Relaxed structures from a DFT study of these cases:
- a 2-atom Pt cluster on Al(111)
- a single Pt adatom on Al(111)
- a 3-atom Pt cluster on Al(111)
- a 4-atom Pt cluster on Al(111)
- a 5-atom Pt cluster on Al(111)
- a 6-atom Pt cluster on Al(111)

They can include metastable forms and reference structures, such as a clean host or a free molecule. Learned potentials proposed many of the starting structures, and made any amorphous part.

A slab (Al64Pt3), relaxed in r2SCAN+rVV10 with the first 32 atoms held:
67
Lattice="11.284 0 0 5.642 9.7722 0 0 0 25.4" pbc="T T F"
Al 1.41 0.814 2
Al 4.232 0.814 2
Al 7.052 0.814 2
Al 9.874 0.814 2
Al 2.821 3.257 2
Al 5.642 3.257 2
Al 8.463 3.257 2
Al 11.284 3.257 2
Al 4.232 5.7 2
Al 7.052 5.7 2
Al 9.874 5.7 2
Al 12.694 5.7 2
Al 5.642 8.143 2
Al 8.463 8.143 2
Al 11.284 8.143 2
Al 14.105 8.143 2
Al 2.821 1.629 4.303
Al 5.642 1.629 4.303
Al 8.463 1.629 4.303
Al 11.284 1.629 4.303
Al 4.232 4.072 4.303
Al 7.052 4.072 4.303
Al 9.874 4.072 4.303
Al 12.694 4.072 4.303
Al 5.642 6.515 4.303
Al 8.463 6.515 4.303
Al 11.284 6.515 4.303
Al 14.105 6.515 4.303
Al 7.052 8.958 4.303
Al 9.874 8.958 4.303
Al 12.694 8.958 4.303
Al 15.516 8.958 4.303
Al 11.309 4.877 6.548
Al 2.824 0.003 6.637
Al 8.466 0.016 6.565
Al 11.269 0.012 6.557
Al 1.429 2.442 6.624
Al 4.224 2.439 6.632
Al 7.072 2.46 6.577
Al 9.868 2.467 6.578
Al 2.829 4.867 6.59
Al 5.636 4.881 6.572
Al 8.461 4.896 6.619
Al 7.029 7.302 6.588
Al 9.885 7.339 6.632
Al 12.696 7.336 6.587
Al 15.491 7.326 6.561
Al 11.298 9.764 6.618
Al 5.533 8.159 8.848
Al 1.254 0.781 8.923
Al 7.133 0.887 8.888
Al 9.835 0.874 8.871
Al 5.665 3.263 8.87
Al 11.306 3.254 8.885
Al 4.195 5.725 8.882
Al 10.075 5.658 8.858
Al 12.756 5.709 8.875
Al 8.269 8.131 8.893
Al 14.118 8.179 8.873
Al 4.411 0.834 8.957
Al 2.83 3.343 9.04
Al 8.482 3.37 8.99
Al 6.877 5.675 8.96
Al 11.425 8.134 9.031
Pt 8.559 6.318 10.5
Pt 2.789 1.502 10.556
Pt 9.75 8.815 10.601

A slab (Al64Pt3), relaxed in RPBE with the first 32 atoms held:
67
Lattice="11.4993 0 0 5.7497 9.9587 0 0 0 25.8846" pbc="T T F"
Al 1.437 0.83 2.038
Al 4.313 0.83 2.038
Al 7.187 0.83 2.038
Al 10.062 0.83 2.038
Al 2.875 3.319 2.038
Al 5.75 3.319 2.038
Al 8.624 3.319 2.038
Al 11.499 3.319 2.038
Al 4.313 5.809 2.038
Al 7.187 5.809 2.038
Al 10.062 5.809 2.038
Al 12.936 5.809 2.038
Al 5.75 8.298 2.038
Al 8.625 8.298 2.038
Al 11.499 8.298 2.038
Al 14.374 8.298 2.038
Al 2.875 1.66 4.385
Al 5.75 1.66 4.385
Al 8.625 1.66 4.385
Al 11.499 1.66 4.385
Al 4.313 4.15 4.385
Al 7.187 4.15 4.385
Al 10.062 4.15 4.385
Al 12.936 4.15 4.385
Al 5.75 6.639 4.385
Al 8.625 6.639 4.385
Al 11.499 6.639 4.385
Al 14.374 6.639 4.385
Al 7.187 9.129 4.385
Al 10.062 9.129 4.385
Al 12.936 9.129 4.385
Al 15.812 9.129 4.385
Al 11.513 4.983 6.649
Al 10.073 7.488 6.646
Al 2.866 0.014 6.661
Al 5.75 0.072 6.717
Al 10.119 2.428 6.661
Al 1.436 2.484 6.665
Al 7.194 2.495 6.74
Al 4.309 2.55 6.701
Al 8.669 4.928 6.679
Al 5.781 4.99 6.738
Al 14.376 5.031 6.719
Al 7.218 7.416 6.691
Al 4.326 7.48 6.745
Al 12.934 7.536 6.699
Al 8.644 0.055 6.803
Al 5.747 9.904 6.767
Al 1.454 0.791 9.023
Al 4.182 0.965 9.001
Al 8.926 3.14 8.992
Al 11.533 3.251 9.016
Al 2.649 3.407 9.034
Al 10.118 5.814 8.968
Al 12.722 5.901 9.005
Al 8.692 8.291 8.979
Al 11.301 8.447 9.039
Al 7.503 5.596 9.109
Al 6.073 8.06 9.129
Al 13.882 8.634 9.13
Al 5.228 3.744 9.175
Al 3.806 6.199 9.207
Al 6.926 1.194 9.348
Al 10.17 0.612 9.374
Pt 7.138 3.431 10.556
Pt 15.745 8.369 10.616
Pt 5.699 5.909 10.663

A slab (Al64Pt3), relaxed in PBEsol with the first 32 atoms held:
67
Lattice="11.3542 0 0 5.6771 9.833 0 0 0 25.558" pbc="T T F"
Al 1.419 0.819 2.012
Al 4.258 0.819 2.012
Al 7.096 0.819 2.012
Al 9.935 0.819 2.012
Al 2.838 3.277 2.012
Al 5.677 3.277 2.012
Al 8.516 3.277 2.012
Al 11.354 3.277 2.012
Al 4.258 5.735 2.012
Al 7.096 5.735 2.012
Al 9.935 5.735 2.012
Al 12.773 5.735 2.012
Al 5.677 8.194 2.012
Al 8.516 8.194 2.012
Al 11.354 8.194 2.012
Al 14.193 8.194 2.012
Al 2.838 1.639 4.33
Al 5.677 1.639 4.33
Al 8.516 1.639 4.33
Al 11.354 1.639 4.33
Al 4.258 4.097 4.33
Al 7.096 4.097 4.33
Al 9.935 4.097 4.33
Al 12.773 4.097 4.33
Al 5.677 6.556 4.33
Al 8.516 6.556 4.33
Al 11.354 6.556 4.33
Al 14.193 6.556 4.33
Al 7.096 9.014 4.33
Al 9.935 9.014 4.33
Al 12.773 9.014 4.33
Al 15.613 9.014 4.33
Al 2.833 0.014 6.59
Al 5.682 0.074 6.649
Al 1.416 2.449 6.596
Al 9.997 2.401 6.582
Al 4.247 2.51 6.62
Al 8.564 4.869 6.596
Al 11.368 4.921 6.578
Al 14.186 4.96 6.637
Al 7.133 7.325 6.607
Al 9.95 7.397 6.577
Al 12.764 7.439 6.621
Al 8.53 0.071 6.739
Al 7.091 2.475 6.673
Al 5.694 4.94 6.652
Al 15.612 7.398 6.659
Al 5.674 9.783 6.698
Al 1.436 0.764 8.935
Al 4.143 0.945 8.91
Al 8.828 3.091 8.878
Al 11.393 3.187 8.93
Al 2.617 3.349 8.94
Al 10 5.729 8.877
Al 12.566 5.811 8.914
Al 8.597 8.18 8.887
Al 5.173 3.655 9.039
Al 7.422 5.523 8.982
Al 6.01 7.947 9.003
Al 11.172 8.338 8.953
Al 13.724 8.483 9.011
Al 3.771 6.065 9.069
Al 10.032 0.568 9.314
Al 6.878 1.153 9.27
Pt 7.058 3.395 10.401
Pt 5.636 5.793 10.505
Pt 15.558 8.176 10.465

A slab (Al64Pt3), relaxed in RPBE with the first 32 atoms held:
67
Lattice="11.4993 0 0 5.7497 9.9587 0 0 0 25.8846" pbc="T T F"
Al 1.437 0.83 2.038
Al 4.313 0.83 2.038
Al 7.187 0.83 2.038
Al 10.062 0.83 2.038
Al 2.875 3.319 2.038
Al 5.75 3.319 2.038
Al 8.624 3.319 2.038
Al 11.499 3.319 2.038
Al 4.313 5.809 2.038
Al 7.187 5.809 2.038
Al 10.062 5.809 2.038
Al 12.936 5.809 2.038
Al 5.75 8.298 2.038
Al 8.625 8.298 2.038
Al 11.499 8.298 2.038
Al 14.374 8.298 2.038
Al 2.875 1.66 4.385
Al 5.75 1.66 4.385
Al 8.625 1.66 4.385
Al 11.499 1.66 4.385
Al 4.313 4.15 4.385
Al 7.187 4.15 4.385
Al 10.062 4.15 4.385
Al 12.936 4.15 4.385
Al 5.75 6.639 4.385
Al 8.625 6.639 4.385
Al 11.499 6.639 4.385
Al 14.374 6.639 4.385
Al 7.187 9.129 4.385
Al 10.062 9.129 4.385
Al 12.936 9.129 4.385
Al 15.812 9.129 4.385
Al 2.882 0.014 6.725
Al 5.746 0.008 6.718
Al 8.629 0.005 6.658
Al 11.486 0.01 6.652
Al 4.315 2.48 6.705
Al 7.198 2.487 6.655
Al 10.061 2.489 6.661
Al 12.941 2.501 6.665
Al 2.888 4.971 6.683
Al 5.755 4.979 6.702
Al 8.617 4.98 6.713
Al 11.504 4.974 6.664
Al 7.175 7.456 6.721
Al 12.942 7.473 6.666
Al 15.801 7.462 6.663
Al 10.059 7.473 6.754
Al 10.047 0.847 8.996
Al 1.373 0.882 8.991
Al 7.215 0.853 9.006
Al 2.845 3.347 9.039
Al 5.768 3.307 9.01
Al 8.625 3.314 9.02
Al 11.493 3.305 8.994
Al 4.266 5.822 9.037
Al 12.952 5.807 9.009
Al 5.666 8.335 8.986
Al 14.384 8.32 8.995
Al 10.144 5.725 9.063
Al 11.616 8.296 9.074
Al 8.464 8.377 9.106
Al 4.314 0.978 9.206
Al 7.041 5.741 9.182
Pt 8.676 6.58 10.749
Pt 10.107 9.085 10.758
Pt 9.495 7.765 12.86

A slab (Al64Pt3), relaxed in PBEsol with the first 32 atoms held:
67
Lattice="11.3542 0 0 5.6771 9.833 0 0 0 25.558" pbc="T T F"
Al 1.419 0.819 2.012
Al 4.258 0.819 2.012
Al 7.096 0.819 2.012
Al 9.935 0.819 2.012
Al 2.838 3.277 2.012
Al 5.677 3.277 2.012
Al 8.516 3.277 2.012
Al 11.354 3.277 2.012
Al 4.258 5.735 2.012
Al 7.096 5.735 2.012
Al 9.935 5.735 2.012
Al 12.773 5.735 2.012
Al 5.677 8.194 2.012
Al 8.516 8.194 2.012
Al 11.354 8.194 2.012
Al 14.193 8.194 2.012
Al 2.838 1.639 4.33
Al 5.677 1.639 4.33
Al 8.516 1.639 4.33
Al 11.354 1.639 4.33
Al 4.258 4.097 4.33
Al 7.096 4.097 4.33
Al 9.935 4.097 4.33
Al 12.773 4.097 4.33
Al 5.677 6.556 4.33
Al 8.516 6.556 4.33
Al 11.354 6.556 4.33
Al 14.193 6.556 4.33
Al 7.096 9.014 4.33
Al 9.935 9.014 4.33
Al 12.773 9.014 4.33
Al 15.613 9.014 4.33
Al 2.84 0.022 6.635
Al 5.679 0.014 6.634
Al 8.52 0.008 6.591
Al 11.338 0.012 6.584
Al 4.261 2.454 6.631
Al 7.106 2.459 6.592
Al 9.932 2.458 6.595
Al 12.775 2.469 6.595
Al 2.85 4.91 6.61
Al 5.678 4.915 6.626
Al 8.507 4.912 6.628
Al 11.366 4.906 6.587
Al 7.075 7.364 6.628
Al 9.936 7.378 6.643
Al 12.786 7.377 6.591
Al 15.601 7.372 6.593
Al 7.117 0.844 8.925
Al 9.916 0.842 8.909
Al 1.359 0.864 8.903
Al 2.813 3.299 8.94
Al 5.685 3.268 8.921
Al 8.514 3.29 8.947
Al 11.355 3.257 8.904
Al 10.039 5.651 8.926
Al 12.804 5.727 8.916
Al 4.216 5.75 8.938
Al 5.597 8.232 8.898
Al 11.483 8.182 8.946
Al 14.209 8.216 8.905
Al 8.36 8.259 8.941
Al 6.953 5.678 9.049
Al 4.255 0.95 9.077
Pt 8.588 6.497 10.576
Pt 9.966 8.935 10.588
Pt 9.388 7.642 12.654

A slab (Al64Pt4), relaxed in r2SCAN+rVV10 with the first 32 atoms held:
68
Lattice="11.284 0 0 5.642 9.7722 0 0 0 25.4" pbc="T T F"
Al 1.41 0.814 2
Al 4.232 0.814 2
Al 7.052 0.814 2
Al 9.874 0.814 2
Al 2.821 3.257 2
Al 5.642 3.257 2
Al 8.463 3.257 2
Al 11.284 3.257 2
Al 4.232 5.7 2
Al 7.052 5.7 2
Al 9.874 5.7 2
Al 12.694 5.7 2
Al 5.642 8.143 2
Al 8.463 8.143 2
Al 11.284 8.143 2
Al 14.105 8.143 2
Al 2.821 1.629 4.303
Al 5.642 1.629 4.303
Al 8.463 1.629 4.303
Al 11.284 1.629 4.303
Al 4.232 4.072 4.303
Al 7.052 4.072 4.303
Al 9.874 4.072 4.303
Al 12.694 4.072 4.303
Al 5.642 6.515 4.303
Al 8.463 6.515 4.303
Al 11.284 6.515 4.303
Al 14.105 6.515 4.303
Al 7.052 8.958 4.303
Al 9.874 8.958 4.303
Al 12.694 8.958 4.303
Al 15.516 8.958 4.303
Al 8.448 4.918 6.548
Al 5.7 9.755 6.521
Al 14.148 9.761 6.543
Al 2.859 0.017 6.591
Al 4.21 2.436 6.641
Al 7.032 2.484 6.583
Al 9.875 2.454 6.637
Al 12.658 2.453 6.614
Al 5.599 4.89 6.594
Al 11.239 4.857 6.582
Al 14.063 4.867 6.634
Al 4.227 7.275 6.589
Al 7.069 7.328 6.563
Al 9.891 7.35 6.596
Al 12.669 7.314 6.651
Al 11.29 9.768 6.662
Al 10.085 0.636 8.79
Al 7.251 0.868 8.759
Al 5.744 8.121 8.839
Al 14.26 8.172 8.824
Al 1.479 0.805 8.874
Al 8.29 3.494 8.859
Al 12.451 5.428 8.931
Al 9.799 5.732 8.875
Al 7.014 5.801 8.884
Al 8.52 8.167 8.891
Al 2.729 3.223 8.975
Al 5.53 3.407 8.951
Al 4.228 5.709 9.04
Al 4.211 0.817 9.089
Al 11.313 8.044 9.163
Al 10.985 3.105 9.307
Pt 8.898 1.846 10.426
Pt 5.917 1.681 10.535
Pt 13.793 6.539 10.495
Pt 12.926 9.094 10.64

A slab (Al64Pt4), relaxed in r2SCAN+rVV10 with the first 32 atoms held:
68
Lattice="11.284 0 0 5.642 9.7722 0 0 0 25.4" pbc="T T F"
Al 1.41 0.814 2
Al 4.232 0.814 2
Al 7.052 0.814 2
Al 9.874 0.814 2
Al 2.821 3.257 2
Al 5.642 3.257 2
Al 8.463 3.257 2
Al 11.284 3.257 2
Al 4.232 5.7 2
Al 7.052 5.7 2
Al 9.874 5.7 2
Al 12.694 5.7 2
Al 5.642 8.143 2
Al 8.463 8.143 2
Al 11.284 8.143 2
Al 14.105 8.143 2
Al 2.821 1.629 4.303
Al 5.642 1.629 4.303
Al 8.463 1.629 4.303
Al 11.284 1.629 4.303
Al 4.232 4.072 4.303
Al 7.052 4.072 4.303
Al 9.874 4.072 4.303
Al 12.694 4.072 4.303
Al 5.642 6.515 4.303
Al 8.463 6.515 4.303
Al 11.284 6.515 4.303
Al 14.105 6.515 4.303
Al 7.052 8.958 4.303
Al 9.874 8.958 4.303
Al 12.694 8.958 4.303
Al 15.516 8.958 4.303
Al 8.518 4.905 6.527
Al 9.854 7.372 6.548
Al 14.051 9.69 6.528
Al 5.629 0.012 6.558
Al 2.795 0.067 6.6
Al 7.087 2.424 6.615
Al 9.868 2.424 6.579
Al 4.27 2.469 6.595
Al 12.703 2.465 6.612
Al 5.751 4.821 6.574
Al 4.264 7.242 6.569
Al 12.671 7.24 6.569
Al 16.915 9.768 6.624
Al 11.269 4.84 6.656
Al 2.883 4.854 6.688
Al 7.067 7.335 6.691
Al 9.64 0.624 8.778
Al 14.025 7.886 8.828
Al 11.256 8.085 8.848
Al 6.978 0.563 8.908
Al 4.316 0.885 8.859
Al 7.52 4.313 8.914
Al 9.623 5.971 8.883
Al 5.434 8.136 8.897
Al 8.524 8.439 8.941
Al 4.998 5.497 9.036
Al 12.532 5.584 9.037
Al 1.53 1.221 9.13
Al 3.349 3.44 9.091
Al 10.308 3.399 9.165
Pt 8.211 2.277 10.072
Al 5.773 2.735 10.215
Pt 12.523 3.476 10.203
Al 7.204 6.569 10.345
Pt 10.856 1.391 10.632
Pt 6.841 8.987 10.591

A slab (Al64Pt4), relaxed in r2SCAN+rVV10 with the first 32 atoms held:
68
Lattice="11.284 0 0 5.642 9.7722 0 0 0 25.4" pbc="T T F"
Al 1.41 0.814 2
Al 4.232 0.814 2
Al 7.052 0.814 2
Al 9.874 0.814 2
Al 2.821 3.257 2
Al 5.642 3.257 2
Al 8.463 3.257 2
Al 11.284 3.257 2
Al 4.232 5.7 2
Al 7.052 5.7 2
Al 9.874 5.7 2
Al 12.694 5.7 2
Al 5.642 8.143 2
Al 8.463 8.143 2
Al 11.284 8.143 2
Al 14.105 8.143 2
Al 2.821 1.629 4.303
Al 5.642 1.629 4.303
Al 8.463 1.629 4.303
Al 11.284 1.629 4.303
Al 4.232 4.072 4.303
Al 7.052 4.072 4.303
Al 9.874 4.072 4.303
Al 12.694 4.072 4.303
Al 5.642 6.515 4.303
Al 8.463 6.515 4.303
Al 11.284 6.515 4.303
Al 14.105 6.515 4.303
Al 7.052 8.958 4.303
Al 9.874 8.958 4.303
Al 12.694 8.958 4.303
Al 15.516 8.958 4.303
Al 2.816 0.009 6.574
Al 5.648 0.008 6.574
Al 1.415 2.435 6.575
Al 4.231 2.443 6.583
Al 7.049 2.434 6.574
Al 9.874 2.432 6.604
Al 2.83 4.887 6.575
Al 5.632 4.887 6.574
Al 8.429 4.866 6.606
Al 11.318 4.867 6.607
Al 7.044 7.335 6.603
Al 12.705 7.335 6.604
Al 15.517 7.338 6.553
Al 9.874 7.369 6.606
Al 14.114 9.768 6.553
Al 16.919 9.768 6.554
Al 9.871 5.701 8.785
Al 1.392 0.804 8.861
Al 4.232 0.844 8.888
Al 7.073 0.803 8.861
Al 9.875 0.79 8.883
Al 2.845 3.244 8.888
Al 5.617 3.242 8.888
Al 4.231 5.723 8.862
Al 5.626 8.154 8.886
Al 14.129 8.156 8.882
Al 8.37 3.144 8.965
Al 11.376 3.146 8.967
Al 6.909 5.673 8.962
Al 12.838 5.679 8.968
Al 8.415 8.281 8.963
Al 11.338 8.28 8.966
Pt 9.87 4.05 10.559
Pt 8.437 6.529 10.558
Pt 11.3 6.527 10.56
Pt 9.867 5.703 12.57

A slab (Al64Pt4), relaxed in r2SCAN+rVV10 with the first 32 atoms held:
68
Lattice="11.284 0 0 5.642 9.7722 0 0 0 25.4" pbc="T T F"
Al 1.41 0.814 2
Al 4.232 0.814 2
Al 7.052 0.814 2
Al 9.874 0.814 2
Al 2.821 3.257 2
Al 5.642 3.257 2
Al 8.463 3.257 2
Al 11.284 3.257 2
Al 4.232 5.7 2
Al 7.052 5.7 2
Al 9.874 5.7 2
Al 12.694 5.7 2
Al 5.642 8.143 2
Al 8.463 8.143 2
Al 11.284 8.143 2
Al 14.105 8.143 2
Al 2.821 1.629 4.303
Al 5.642 1.629 4.303
Al 8.463 1.629 4.303
Al 11.284 1.629 4.303
Al 4.232 4.072 4.303
Al 7.052 4.072 4.303
Al 9.874 4.072 4.303
Al 12.694 4.072 4.303
Al 5.642 6.515 4.303
Al 8.463 6.515 4.303
Al 11.284 6.515 4.303
Al 14.105 6.515 4.303
Al 7.052 8.958 4.303
Al 9.874 8.958 4.303
Al 12.694 8.958 4.303
Al 15.516 8.958 4.303
Al 9.895 2.417 6.537
Al 14.019 4.847 6.479
Al 7.173 7.338 6.497
Al 5.643 0.064 6.617
Al 1.41 2.39 6.584
Al 4.216 2.432 6.587
Al 7.012 2.5 6.638
Al 5.652 4.932 6.593
Al 8.475 4.921 6.609
Al 11.283 4.902 6.561
Al 15.454 7.344 6.551
Al 9.918 7.359 6.625
Al 12.678 7.392 6.564
Al 5.644 9.712 6.639
Al 8.432 0.019 6.689
Al 8.449 9.762 6.667
Pt 3.932 5.59 8.509
Al 5.901 7.241 8.704
Al 11.392 3.231 8.842
Al 8.702 3.36 8.802
Al 4.191 0.883 8.942
Al 9.821 0.951 8.919
Al 2.735 3.21 8.863
Al 10.12 5.718 8.941
Al 12.746 5.748 8.867
Al 11.498 8.263 8.924
Al 5.406 3.578 8.997
Al 8.742 8.077 9.04
Al 7.027 0.997 9.115
Al 14.304 8.101 9.069
Al 1.329 0.557 9.187
Pt 16.395 8.93 10.218
Pt 7.11 3.076 10.517
Al 8.171 5.367 10.632
Pt 5.84 5.749 10.592
Al 7.094 7.837 11.154

A slab (Al64Pt4), relaxed in RPBE with the first 32 atoms held:
68
Lattice="11.4993 0 0 5.7497 9.9587 0 0 0 25.8846" pbc="T T F"
Al 1.437 0.83 2.038
Al 4.313 0.83 2.038
Al 7.187 0.83 2.038
Al 10.062 0.83 2.038
Al 2.875 3.319 2.038
Al 5.75 3.319 2.038
Al 8.624 3.319 2.038
Al 11.499 3.319 2.038
Al 4.313 5.809 2.038
Al 7.187 5.809 2.038
Al 10.062 5.809 2.038
Al 12.936 5.809 2.038
Al 5.75 8.298 2.038
Al 8.625 8.298 2.038
Al 11.499 8.298 2.038
Al 14.374 8.298 2.038
Al 2.875 1.66 4.385
Al 5.75 1.66 4.385
Al 8.625 1.66 4.385
Al 11.499 1.66 4.385
Al 4.313 4.15 4.385
Al 7.187 4.15 4.385
Al 10.062 4.15 4.385
Al 12.936 4.15 4.385
Al 5.75 6.639 4.385
Al 8.625 6.639 4.385
Al 11.499 6.639 4.385
Al 14.374 6.639 4.385
Al 7.187 9.129 4.385
Al 10.062 9.129 4.385
Al 12.936 9.129 4.385
Al 15.812 9.129 4.385
Al 2.891 0.001 6.633
Al 8.616 5.002 6.634
Al 7.18 7.454 6.647
Al 10.072 7.485 6.646
Al 5.782 9.94 6.616
Al 4.323 2.492 6.737
Al 10.068 2.5 6.697
Al 12.927 2.502 6.685
Al 5.728 4.958 6.715
Al 11.489 4.956 6.687
Al 14.367 4.981 6.736
Al 15.794 7.441 6.721
Al 5.784 0.012 6.761
Al 8.604 0.036 6.769
Al 7.182 2.467 6.812
Al 12.942 7.474 6.77
Al 10.324 0.659 8.935
Al 1.519 0.813 8.954
Al 4.24 0.79 9.022
Al 8.555 3.62 8.971
Al 7.171 5.902 9.015
Al 10.043 5.893 8.966
Al 5.831 8.255 8.98
Al 8.615 8.294 8.962
Al 2.856 3.308 9.078
Al 12.804 5.708 9.066
Al 11.431 8.281 9.103
Al 14.492 8.369 9.082
Al 11.468 3.275 9.156
Al 5.737 3.393 9.206
Al 4.367 5.773 9.161
Al 7.633 1.057 9.418
Pt 9.672 2.259 10.583
Pt 14.232 6.629 10.744
Pt 5.684 1.517 10.769
Pt 12.886 9.07 10.85

A slab (Al64Pt4), relaxed in PBEsol with the first 32 atoms held:
68
Lattice="11.3542 0 0 5.6771 9.833 0 0 0 25.558" pbc="T T F"
Al 1.419 0.819 2.012
Al 4.258 0.819 2.012
Al 7.096 0.819 2.012
Al 9.935 0.819 2.012
Al 2.838 3.277 2.012
Al 5.677 3.277 2.012
Al 8.516 3.277 2.012
Al 11.354 3.277 2.012
Al 4.258 5.735 2.012
Al 7.096 5.735 2.012
Al 9.935 5.735 2.012
Al 12.773 5.735 2.012
Al 5.677 8.194 2.012
Al 8.516 8.194 2.012
Al 11.354 8.194 2.012
Al 14.193 8.194 2.012
Al 2.838 1.639 4.33
Al 5.677 1.639 4.33
Al 8.516 1.639 4.33
Al 11.354 1.639 4.33
Al 4.258 4.097 4.33
Al 7.096 4.097 4.33
Al 9.935 4.097 4.33
Al 12.773 4.097 4.33
Al 5.677 6.556 4.33
Al 8.516 6.556 4.33
Al 11.354 6.556 4.33
Al 14.193 6.556 4.33
Al 7.096 9.014 4.33
Al 9.935 9.014 4.33
Al 12.773 9.014 4.33
Al 15.613 9.014 4.33
Al 0.105 0.016 6.523
Al 5.576 0.031 6.541
Al 8.61 0.01 6.468
Al 4.158 2.463 6.647
Al 7.125 2.486 6.578
Al 2.854 4.893 6.628
Al 5.638 4.947 6.616
Al 8.489 4.93 6.617
Al 7.007 7.35 6.583
Al 9.868 7.384 6.574
Al 12.694 7.554 6.649
Al 12.764 2.477 6.708
Al 8.526 9.83 6.713
Al 11.393 5.012 6.815
Al 9.969 2.533 6.896
Al 15.506 7.39 6.899
Al 7.211 0.637 8.589
Pt 13.279 6.143 8.604
Al 10.114 0.206 8.719
Al 5.623 3.16 8.768
Al 8.36 7.719 8.883
Al 1.484 0.668 9.047
Al 7.059 5.354 9.045
Al 9.641 4.512 9.053
Al 10.905 6.817 9.139
Al 4.233 5.403 9.176
Al 5.772 7.765 9.162
Al 10.076 9.677 9.161
Al 12.661 3.74 9.264
Al 14.553 7.935 10
Al 3.471 2.329 10.1
Pt 12.214 8.617 10.061
Al 10.553 2.299 10.262
Pt 5.774 1.441 10.464
Al 7.789 3.003 10.461
Pt 8.646 0.679 10.559

A slab (Al64Pt4), relaxed in RPBE with the first 32 atoms held:
68
Lattice="11.4993 0 0 5.7497 9.9587 0 0 0 25.8846" pbc="T T F"
Al 1.437 0.83 2.038
Al 4.313 0.83 2.038
Al 7.187 0.83 2.038
Al 10.062 0.83 2.038
Al 2.875 3.319 2.038
Al 5.75 3.319 2.038
Al 8.624 3.319 2.038
Al 11.499 3.319 2.038
Al 4.313 5.809 2.038
Al 7.187 5.809 2.038
Al 10.062 5.809 2.038
Al 12.936 5.809 2.038
Al 5.75 8.298 2.038
Al 8.625 8.298 2.038
Al 11.499 8.298 2.038
Al 14.374 8.298 2.038
Al 2.875 1.66 4.385
Al 5.75 1.66 4.385
Al 8.625 1.66 4.385
Al 11.499 1.66 4.385
Al 4.313 4.15 4.385
Al 7.187 4.15 4.385
Al 10.062 4.15 4.385
Al 12.936 4.15 4.385
Al 5.75 6.639 4.385
Al 8.625 6.639 4.385
Al 11.499 6.639 4.385
Al 14.374 6.639 4.385
Al 7.187 9.129 4.385
Al 10.062 9.129 4.385
Al 12.936 9.129 4.385
Al 15.812 9.129 4.385
Al 15.812 7.478 6.645
Al 14.382 9.954 6.644
Al 17.242 9.954 6.645
Al 2.871 0.006 6.674
Al 5.754 0.005 6.675
Al 1.44 2.484 6.675
Al 4.312 2.49 6.686
Al 7.185 2.483 6.674
Al 10.062 2.485 6.712
Al 2.881 4.981 6.675
Al 5.743 4.98 6.674
Al 8.59 4.959 6.728
Al 11.534 4.96 6.73
Al 7.183 7.471 6.711
Al 10.062 7.509 6.729
Al 12.941 7.471 6.712
Al 10.06 5.809 8.948
Al 1.412 0.816 8.985
Al 7.214 0.815 8.985
Al 10.063 0.802 9
Al 4.313 0.862 9.026
Al 2.902 3.304 9.026
Al 5.723 3.304 9.025
Al 4.312 5.839 8.985
Al 5.728 8.312 9.002
Al 14.4 8.313 9
Al 8.527 3.198 9.118
Al 11.596 3.199 9.12
Al 7.034 5.784 9.117
Al 13.09 5.787 9.121
Al 8.57 8.444 9.117
Al 11.557 8.444 9.12
Pt 10.06 4.115 10.73
Pt 8.591 6.658 10.729
Pt 11.526 6.656 10.73
Pt 10.058 5.81 12.767

A slab (Al64Pt4), relaxed in PBEsol with the first 32 atoms held:
68
Lattice="11.3542 0 0 5.6771 9.833 0 0 0 25.558" pbc="T T F"
Al 1.419 0.819 2.012
Al 4.258 0.819 2.012
Al 7.096 0.819 2.012
Al 9.935 0.819 2.012
Al 2.838 3.277 2.012
Al 5.677 3.277 2.012
Al 8.516 3.277 2.012
Al 11.354 3.277 2.012
Al 4.258 5.735 2.012
Al 7.096 5.735 2.012
Al 9.935 5.735 2.012
Al 12.773 5.735 2.012
Al 5.677 8.194 2.012
Al 8.516 8.194 2.012
Al 11.354 8.194 2.012
Al 14.193 8.194 2.012
Al 2.838 1.639 4.33
Al 5.677 1.639 4.33
Al 8.516 1.639 4.33
Al 11.354 1.639 4.33
Al 4.258 4.097 4.33
Al 7.096 4.097 4.33
Al 9.935 4.097 4.33
Al 12.773 4.097 4.33
Al 5.677 6.556 4.33
Al 8.516 6.556 4.33
Al 11.354 6.556 4.33
Al 14.193 6.556 4.33
Al 7.096 9.014 4.33
Al 9.935 9.014 4.33
Al 12.773 9.014 4.33
Al 15.613 9.014 4.33
Al 2.833 0.009 6.601
Al 5.684 0.008 6.602
Al 1.423 2.45 6.602
Al 7.093 2.449 6.601
Al 9.935 2.449 6.635
Al 4.258 2.458 6.611
Al 2.848 4.918 6.602
Al 5.667 4.918 6.601
Al 8.478 4.894 6.632
Al 11.392 4.895 6.633
Al 7.088 7.38 6.634
Al 9.935 7.418 6.632
Al 12.782 7.38 6.635
Al 15.613 7.384 6.58
Al 14.202 9.828 6.58
Al 17.024 9.828 6.58
Al 9.932 5.737 8.796
Al 1.399 0.808 8.897
Al 7.118 0.807 8.896
Al 9.937 0.797 8.921
Al 4.259 0.85 8.925
Al 2.864 3.263 8.925
Al 5.651 3.262 8.925
Al 4.258 5.76 8.897
Al 5.662 8.204 8.923
Al 14.214 8.206 8.92
Al 8.42 3.164 9.005
Al 11.45 3.166 9.008
Al 6.951 5.706 9.003
Al 12.919 5.711 9.008
Al 8.469 8.335 9.004
Al 11.406 8.334 9.007
Pt 9.932 4.096 10.585
Pt 8.509 6.559 10.583
Pt 11.352 6.556 10.585
Pt 9.929 5.738 12.592
